Relaxed surfaces of ZrZnGa2 (P4/mmm)

Miller indices refer to the conventional cell with roughly a = 4.0 Å, c = 4.0 Å. A slab's termination, or an adsorbate's site, needn't be the most stable one. Unless it was free, the lattice is the bulk crystal's, which may come from another functional.

A (100) slab with Ga5Zn beyond the crystal's formula (Ga9Zn3Zr2), relaxed in r2SCAN:
14
Lattice="3.9915 0 0 0 4.0687 0 0 0 27.2061" pbc="T T F"
Ga 1.996 2.034 7.025
Ga 0 0 7.65
Zn 0 2.034 9.448
Ga 1.996 0 9.458
Ga 1.996 2.034 11.502
Zr 0 0 11.601
Ga 1.996 0 13.603
Zn 0 2.034 13.603
Zr 0 0 15.605
Ga 1.996 2.034 15.705
Ga 1.996 0 17.748
Zn 0 2.034 17.758
Ga 0 0 19.556
Ga 1.996 2.034 20.182

A (100) slab with Ga8Zn4 beyond the crystal's formula (Ga16Zn8Zr4), relaxed in r2SCAN:
28
Lattice="5.6997 0 0 0.1091 5.6987 0 0 0 31.2748" pbc="T T F"
Ga 2.85 0 9.034
Ga 0.055 2.849 9.034
Zn 0 0 9.709
Ga 2.904 2.849 9.668
Zn 1.444 1.417 11.454
Ga 4.309 1.417 11.463
Ga 1.499 4.282 11.463
Zn 4.364 4.282 11.454
Ga 2.85 0 13.521
Ga 0.055 2.849 13.521
Zr 0 0 13.631
Zr 2.904 2.849 13.648
Zn 1.45 1.423 15.637
Ga 4.301 1.426 15.637
Ga 1.508 4.273 15.637
Zn 4.359 4.276 15.637
Zr 0 0 17.644
Zr 2.904 2.849 17.627
Ga 2.85 0 17.754
Ga 0.055 2.849 17.754
Zn 1.444 1.417 19.821
Ga 4.309 1.417 19.811
Ga 1.499 4.282 19.811
Zn 4.364 4.282 19.821
Zn 0 0 21.566
Ga 2.904 2.849 21.606
Ga 2.85 0 22.241
Ga 0.055 2.849 22.241

A (100) slab with Ga8Zn2 beyond the crystal's formula (Ga16Zn6Zr4), relaxed in r2SCAN:
26
Lattice="3.9915 0 0 0 8.1374 0 0 0 31.2748" pbc="T T F"
Ga 1.842 1.924 9.165
Ga 1.842 6.214 9.165
Ga 3.838 0 9.802
Ga 1.842 4.069 11.282
Zn 3.838 2.112 11.468
Zn 3.838 6.026 11.468
Ga 1.842 0 11.561
Ga 1.842 2.054 13.503
Ga 1.842 6.084 13.503
Zr 3.838 4.069 13.619
Zr 3.838 0 13.676
Ga 1.842 0 15.637
Zn 3.838 2.05 15.637
Ga 1.842 4.069 15.637
Zn 3.838 6.087 15.637
Zr 3.838 0 17.599
Zr 3.838 4.069 17.656
Ga 1.842 2.054 17.772
Ga 1.842 6.084 17.772
Ga 1.842 0 19.713
Zn 3.838 2.112 19.807
Zn 3.838 6.026 19.807
Ga 1.842 4.069 19.993
Ga 3.838 0 21.473
Ga 1.842 1.924 22.11
Ga 1.842 6.214 22.11

A (100) slab with Ga3Zn3 beyond the crystal's formula (Ga7Zn5Zr2), relaxed in r2SCAN:
14
Lattice="3.9915 0 0 0 4.0687 0 0 0 27.2061" pbc="T T F"
Ga 1.996 2.034 6.975
Zn 0 0 7.721
Ga 1.996 0 9.423
Zn 0 2.034 9.421
Ga 1.996 2.034 11.493
Zr 0 0 11.606
Ga 1.996 0 13.603
Zn 0 2.034 13.603
Zr 0 0 15.6
Ga 1.996 2.034 15.713
Ga 1.996 0 17.783
Zn 0 2.034 17.785
Zn 0 0 19.485
Ga 1.996 2.034 20.231

A (100) slab with Ga4 beyond the crystal's formula (Ga16Zn6Zr6), relaxed in r2SCAN:
28
Lattice="4.0687 0 0 0 7.9831 0 0 0 27.2061" pbc="T T F"
Ga 2.034 0 7.349
Ga 0 1.952 7.354
Ga 0 6.031 7.354
Zn 2.034 3.992 7.457
Ga 2.034 1.979 9.49
Zr 0 3.992 9.516
Ga 2.034 6.004 9.49
Zr 0 0 9.592
Zn 2.034 3.992 11.537
Zn 2.034 0 11.574
Ga 0 2.003 11.553
Ga 0 5.98 11.553
Zr 0 0 13.603
Ga 2.034 1.998 13.603
Zr 0 3.992 13.603
Ga 2.034 5.985 13.603
Zn 2.034 0 15.632
Ga 0 2.003 15.653
Zn 2.034 3.992 15.669
Ga 0 5.98 15.653
Zr 0 0 17.614
Ga 2.034 1.979 17.716
Zr 0 3.992 17.691
Ga 2.034 6.004 17.716
Zn 2.034 3.992 19.75
Ga 2.034 0 19.857
Ga 0 1.952 19.852
Ga 0 6.031 19.852
